Relaxed surfaces of ErPdGa2 (Cmcm)

Miller indices refer to the conventional cell with roughly a = 4.4 Å, b = 10.0 Å, c = 6.5 Å. A slab's termination, or an adsorbate's site, needn't be the most stable one. Unless it was free, the lattice is the bulk crystal's, which may come from another functional.

A (010) slab (4 Er, 8 Ga and 4 Pd atoms), relaxed in RPBE:
16
Lattice="4.4408 0 0 0 6.7011 0 0 0 23.717" pbc="T T F"
Er 0 5.026 7.86
Ga 2.22 0.364 8.033
Ga 2.22 2.987 8.033
Pd 0 1.675 8.772
Pd 2.22 5.026 9.9
Ga 0 3.676 10.556
Ga 0 6.375 10.556
Er 2.22 1.675 11.006
Er 2.22 5.026 12.711
Ga 0 0.326 13.161
Ga 0 3.025 13.161
Pd 2.22 1.675 13.817
Pd 0 5.026 14.945
Ga 2.22 3.714 15.684
Ga 2.22 6.338 15.684
Er 0 1.675 15.857

A (010) slab with O added as an adsorbate (8 Er, 16 Ga, 1 O and 8 Pd atoms), relaxed in RPBE with the first 16 atoms held:
33
Lattice="4.4408 6.7011 0 -4.4408 6.7011 0 0 0 23.717" pbc="T T F"
Er 0 5.026 6.61
Er 0 11.727 6.61
Ga -2.22 7.065 6.783
Ga 2.22 7.065 6.783
Ga -2.22 9.688 6.783
Ga 2.22 9.688 6.783
Pd 0 1.675 7.522
Pd 0 8.376 7.522
Pd -2.22 5.026 8.65
Pd 2.22 5.026 8.65
Ga 0 3.676 9.306
Ga 0 6.375 9.306
Ga 0 10.377 9.306
Ga 0 13.077 9.306
Er -2.22 8.376 9.756
Er 2.22 8.376 9.756
Er 2.22 5.016 11.394
Er -2.22 5.032 11.469
Ga 0.036 3.019 11.947
Ga -0.035 9.72 11.947
Ga -0.002 0.335 11.96
Ga 0.002 7.036 11.96
Pd 2.22 8.424 12.526
Pd -2.22 8.331 12.629
Pd 0.004 5.033 13.701
Pd -0.004 11.734 13.701
Ga 2.221 6.232 14.252
Ga 2.22 3.604 14.355
Ga -2.22 4.058 14.366
Ga -2.22 6.605 14.619
Er -0.354 1.776 14.801
Er 0.355 8.476 14.802
O 2.221 9.238 15.629

A (010) slab with O added as an adsorbate (8 Er, 16 Ga, 1 O and 8 Pd atoms), relaxed in RPBE with the first 16 atoms held:
33
Lattice="4.4408 6.7011 0 -4.4408 6.7011 0 0 0 23.717" pbc="T T F"
Er 0 5.026 6.61
Er 0 11.727 6.61
Ga -2.22 7.065 6.783
Ga 2.22 7.065 6.783
Ga -2.22 9.688 6.783
Ga 2.22 9.688 6.783
Pd 0 1.675 7.522
Pd 0 8.376 7.522
Pd -2.22 5.026 8.65
Pd 2.22 5.026 8.65
Ga 0 3.676 9.306
Ga 0 6.375 9.306
Ga 0 10.377 9.306
Ga 0 13.077 9.306
Er -2.22 8.376 9.756
Er 2.22 8.376 9.756
Er 2.22 4.976 11.387
Er -2.22 5.076 11.387
Ga -0.003 0.341 11.99
Ga -0.003 3.009 11.99
Ga 0.003 7.042 11.99
Ga 0.003 9.71 11.99
Pd -2.22 8.376 12.613
Pd 2.22 8.376 12.651
Pd 0 5.026 13.706
Pd 0 11.727 13.706
Ga -2.22 3.881 14.14
Ga 2.22 6.17 14.14
Ga 2.22 3.554 14.467
Ga -2.22 6.497 14.467
Er -0.434 1.675 15.071
Er 0.434 8.376 15.071
O 2.22 8.376 16.131

A (010) slab (8 Er, 16 Ga and 8 Pd atoms), relaxed in RPBE with the first 16 atoms held:
32
Lattice="4.4408 6.7011 0 -4.4408 6.7011 0 0 0 23.717" pbc="T T F"
Er 0 5.026 6.61
Er 0 11.727 6.61
Ga -2.22 7.065 6.783
Ga 2.22 7.065 6.783
Ga -2.22 9.688 6.783
Ga 2.22 9.688 6.783
Pd 0 1.675 7.522
Pd 0 8.376 7.522
Pd -2.22 5.026 8.65
Pd 2.22 5.026 8.65
Ga 0 3.676 9.306
Ga 0 6.375 9.306
Ga 0 10.377 9.306
Ga 0 13.077 9.306
Er -2.22 8.376 9.756
Er 2.22 8.376 9.756
Er -2.22 5.028 11.459
Er 2.22 5.028 11.456
Ga -0.001 0.33 11.914
Ga 0.001 3.026 11.914
Ga 0.001 7.031 11.914
Ga -0.001 9.728 11.914
Pd -2.22 8.378 12.563
Pd 2.22 8.383 12.562
Pd 0 5.03 13.695
Pd 0.001 11.731 13.695
Ga -2.22 3.721 14.435
Ga 2.22 3.716 14.429
Ga -2.22 6.345 14.433
Ga 2.22 6.342 14.428
Er -0.003 1.681 14.604
Er 0.003 8.382 14.604

A (010) slab with CO added as an adsorbate (1 C, 8 Er, 16 Ga, 1 O and 8 Pd atoms), relaxed in RPBE with the first 16 atoms held:
34
Lattice="4.4408 6.7011 0 -4.4408 6.7011 0 0 0 23.717" pbc="T T F"
Er 0 5.026 6.61
Er 0 11.727 6.61
Ga -2.22 7.065 6.783
Ga 2.22 7.065 6.783
Ga -2.22 9.688 6.783
Ga 2.22 9.688 6.783
Pd 0 1.675 7.522
Pd 0 8.376 7.522
Pd -2.22 5.026 8.65
Pd 2.22 5.026 8.65
Ga 0 3.676 9.306
Ga 0 6.375 9.306
Ga 0 10.377 9.306
Ga 0 13.077 9.306
Er -2.22 8.376 9.756
Er 2.22 8.376 9.756
Er -2.217 5.037 11.44
Er 2.223 5.014 11.44
Ga 0.001 7.039 11.925
Ga 0.001 9.714 11.925
Ga -0.004 0.324 11.955
Ga -0.004 3.026 11.955
Pd -2.227 8.376 12.56
Pd 2.212 8.377 12.567
Pd 0.102 5.073 13.718
Pd 0.102 11.68 13.718
Ga -2.082 3.698 14.299
Ga 2.358 6.354 14.299
Ga 2.257 3.708 14.435
Ga -2.184 6.343 14.435
Er 0.003 8.376 14.742
Er -0.009 1.675 14.782
C 2.4 8.377 15.911
O 1.343 8.377 16.585

A (010) slab with CO added as an adsorbate (1 C, 8 Er, 16 Ga, 1 O and 8 Pd atoms), relaxed in RPBE with the first 16 atoms held:
34
Lattice="4.4408 6.7011 0 -4.4408 6.7011 0 0 0 23.717" pbc="T T F"
Er 0 5.026 6.61
Er 0 11.727 6.61
Ga -2.22 7.065 6.783
Ga 2.22 7.065 6.783
Ga -2.22 9.688 6.783
Ga 2.22 9.688 6.783
Pd 0 1.675 7.522
Pd 0 8.376 7.522
Pd -2.22 5.026 8.65
Pd 2.22 5.026 8.65
Ga 0 3.676 9.306
Ga 0 6.375 9.306
Ga 0 10.377 9.306
Ga 0 13.077 9.306
Er -2.22 8.376 9.756
Er 2.22 8.376 9.756
Er -2.223 5.028 11.457
Er 2.223 5.028 11.457
Ga 0 0.339 11.901
Ga 0 3.024 11.912
Ga 0 7.033 11.927
Ga 0 9.723 11.927
Pd -2.223 8.382 12.572
Pd 2.223 8.382 12.573
Pd -0.002 5.017 13.695
Pd -0.002 11.759 13.668
Ga -2.236 3.722 14.433
Ga 2.232 3.721 14.432
Ga -2.21 6.351 14.407
Ga 2.206 6.351 14.406
Er -0.002 1.675 14.611
Er -0.001 8.423 14.7
C -0.008 9.701 16.783
O -0.012 10.307 17.768

A (010) slab with C added as an adsorbate (1 C, 8 Er, 16 Ga and 8 Pd atoms), relaxed in RPBE with the first 16 atoms held:
33
Lattice="4.4408 6.7011 0 -4.4408 6.7011 0 0 0 23.717" pbc="T T F"
Er 0 5.026 6.61
Er 0 11.727 6.61
Ga -2.22 7.065 6.783
Ga 2.22 7.065 6.783
Ga -2.22 9.688 6.783
Ga 2.22 9.688 6.783
Pd 0 1.675 7.522
Pd 0 8.376 7.522
Pd -2.22 5.026 8.65
Pd 2.22 5.026 8.65
Ga 0 3.676 9.306
Ga 0 6.375 9.306
Ga 0 10.377 9.306
Ga 0 13.077 9.306
Er -2.22 8.376 9.756
Er 2.22 8.376 9.756
Er -2.22 5.021 11.493
Er 2.22 5.03 11.493
Ga 0.011 0.331 11.924
Ga 0.011 3.019 11.924
Ga -0.011 7.032 11.924
Ga -0.011 9.721 11.924
Pd -2.22 8.376 12.528
Pd 2.22 8.376 12.549
Pd 0 5.026 13.755
Pd 0 11.727 13.755
Ga 2.22 3.607 14.378
Ga -2.22 6.444 14.378
Ga -2.22 3.807 14.601
Ga 2.22 6.244 14.601
Er -0.095 1.675 14.682
Er 0.095 8.376 14.682
C -2.22 8.376 15.082

A (010) slab (6 Er, 12 Ga and 6 Pd atoms), relaxed in r2SCAN:
24
Lattice="4.3742 0 0 0 6.5417 0 0 0 28.5402" pbc="T T F"
Er 0 4.906 7.79
Ga 2.187 0.355 8.042
Ga 2.187 2.916 8.042
Pd 0 1.635 8.691
Pd 2.187 4.906 9.887
Ga 0 3.587 10.46
Ga 0 6.225 10.46
Er 2.187 1.635 10.94
Er 2.187 4.906 12.693
Ga 0 0.354 12.998
Ga 0 2.917 12.998
Pd 2.187 1.635 13.812
Pd 0 4.906 14.729
Ga 2.187 3.625 15.542
Ga 2.187 6.188 15.542
Er 0 1.635 15.847
Er 0 4.906 17.601
Ga 2.187 0.316 18.08
Ga 2.187 2.955 18.08
Pd 0 1.635 18.653
Pd 2.187 4.906 19.849
Ga 0 3.626 20.498
Ga 0 6.187 20.498
Er 2.187 1.635 20.75

A (010) slab (6 Er, 12 Ga and 6 Pd atoms), relaxed in r2SCAN:
24
Lattice="4.3742 0 0 0 6.5417 0 0 0 29.3219" pbc="T T F"
Pd 0 4.906 7.914
Ga 2.187 3.601 8.277
Ga 2.187 6.212 8.277
Er 0 1.635 8.814
Er 0 4.906 10.548
Ga 2.187 0.362 10.901
Ga 2.187 2.909 10.901
Pd 0 1.635 11.675
Pd 2.187 4.906 12.675
Ga 0 3.62 13.386
Ga 0 6.193 13.386
Er 2.187 1.635 13.761
Er 2.187 4.906 15.561
Ga 0 0.349 15.936
Ga 0 2.922 15.936
Pd 2.187 1.635 16.646
Pd 0 4.906 17.647
Ga 2.187 3.633 18.421
Ga 2.187 6.179 18.421
Er 0 1.635 18.774
Er 0 4.906 20.508
Ga 2.187 0.33 21.045
Ga 2.187 2.941 21.045
Pd 0 1.635 21.408

A (112) slab (10 Er, 20 Ga and 10 Pd atoms), relaxed in r2SCAN:
40
Lattice="5.4642 0 0 -1.9626 10.3473 0 0 0 26.6069" pbc="T T F"
Ga 3.302 0.834 7.682
Ga -0.181 6.505 7.992
Er 4.64 3.59 8.084
Pd 0.049 9.062 8.109
Ga 1.982 5.083 8.187
Ga 0.331 0.586 8.493
Er 2.709 8.069 8.516
Pd 1.859 2.649 8.758
Pd 3.624 5.736 10.197
Ga -0.289 7.788 10.296
Er 2.823 0.222 10.563
Ga 0.245 1.948 10.707
Ga 3.423 3.179 10.747
Er 0.811 4.889 11.016
Pd 3.575 9.716 11.22
Ga 2.075 7.548 11.387
Ga 3.415 4.863 12.69
Pd 1.849 2.669 12.753
Er -0.797 7.525 13.162
Ga 1.644 0.087 13.263
Ga 2.069 9.214 13.344
Er 4.51 1.776 13.445
Ga 0.298 4.439 13.917
Pd 1.865 6.632 13.854
Ga 1.639 1.753 15.22
Pd -1.824 9.933 15.387
Er 2.903 4.412 15.591
Ga 0.29 6.122 15.86
Ga 3.468 7.353 15.9
Er 0.89 9.079 16.044
Ga 4.003 1.513 16.311
Pd 0.089 3.565 16.41
Pd 1.854 6.652 17.849
Er 1.005 1.232 18.091
Ga 3.382 8.715 18.114
Ga 1.731 4.218 18.42
Pd 3.664 0.239 18.498
Er -0.926 5.711 18.523
Ga 3.894 2.796 18.615
Ga 0.412 8.467 18.925

A (021) slab (6 Er, 12 Ga and 6 Pd atoms), relaxed in r2SCAN:
24
Lattice="4.3742 0 0 2.1871 8.2382 0 0 0 26.6198" pbc="T T F"
Er 4.374 1.868 7.862
Ga 4.375 8.165 8.309
Ga 2.188 4.194 8.517
Pd 2.188 6.83 8.727
Ga 4.375 6.015 9.818
Pd 4.375 3.449 10.041
Ga 2.188 2.002 10.148
Er 4.375 0.15 11
Er 2.187 4.758 11.595
Ga 4.374 7.04 12.472
Ga 4.374 2.864 12.569
Pd 2.187 1.409 12.739
Pd 2.187 6.464 13.881
Ga 4.374 0.833 14.148
Ga 4.375 5.009 14.051
Er 2.187 3.115 15.025
Er 4.373 7.723 15.62
Ga 2.186 5.871 16.472
Pd 4.373 4.424 16.579
Ga 4.373 1.858 16.802
Pd 2.186 1.043 17.892
Ga 2.186 3.679 18.103
Ga 2.186 7.946 18.311
Er 4.374 6.005 18.757

A (041) slab (10 Er, 20 Ga and 10 Pd atoms), relaxed in r2SCAN:
40
Lattice="4.3742 0 0 2.1871 14.0088 0 0 0 26.6778" pbc="T T F"
Ga 2.187 13.082 8.002
Ga 2.187 2.805 8.517
Ga 2.186 10.527 8.509
Pd 4.374 1.496 8.643
Er 4.374 4.717 8.566
Pd 4.374 11.843 8.854
Er 4.373 8.62 9.041
Ga 2.187 0.385 9.517
Ga 2.185 6.735 9.744
Ga 2.188 4.364 10.807
Er 2.186 12.725 10.922
Pd 2.187 9.255 10.954
Pd 4.374 5.852 11.089
Ga 4.373 10.711 11.197
Er 4.374 2.355 11.256
Ga 4.376 8.288 12.043
Ga 2.187 0.645 12.29
Er 2.187 6.581 13.019
Pd 2.188 3.125 13.151
Ga 4.373 12.264 13.296
Ga 4.375 4.585 13.382
Pd 2.186 13.724 13.527
Er 2.187 10.268 13.659
Ga 4.374 2.195 14.388
Ga 4.373 8.561 14.635
Er 2.187 0.485 15.422
Ga 4.376 6.138 15.481
Pd 4.375 10.997 15.589
Pd 2.187 7.594 15.723
Er 2.188 4.124 15.756
Ga 2.186 12.484 15.871
Ga 2.189 10.114 16.934
Ga 4.374 2.455 17.161
Er 4.375 8.229 17.637
Pd 4.375 5.005 17.824
Pd 2.187 1.344 18.035
Er 4.374 12.131 18.112
Ga 4.375 0.035 18.16
Ga 2.189 6.322 18.169
Ga 2.187 3.767 18.676
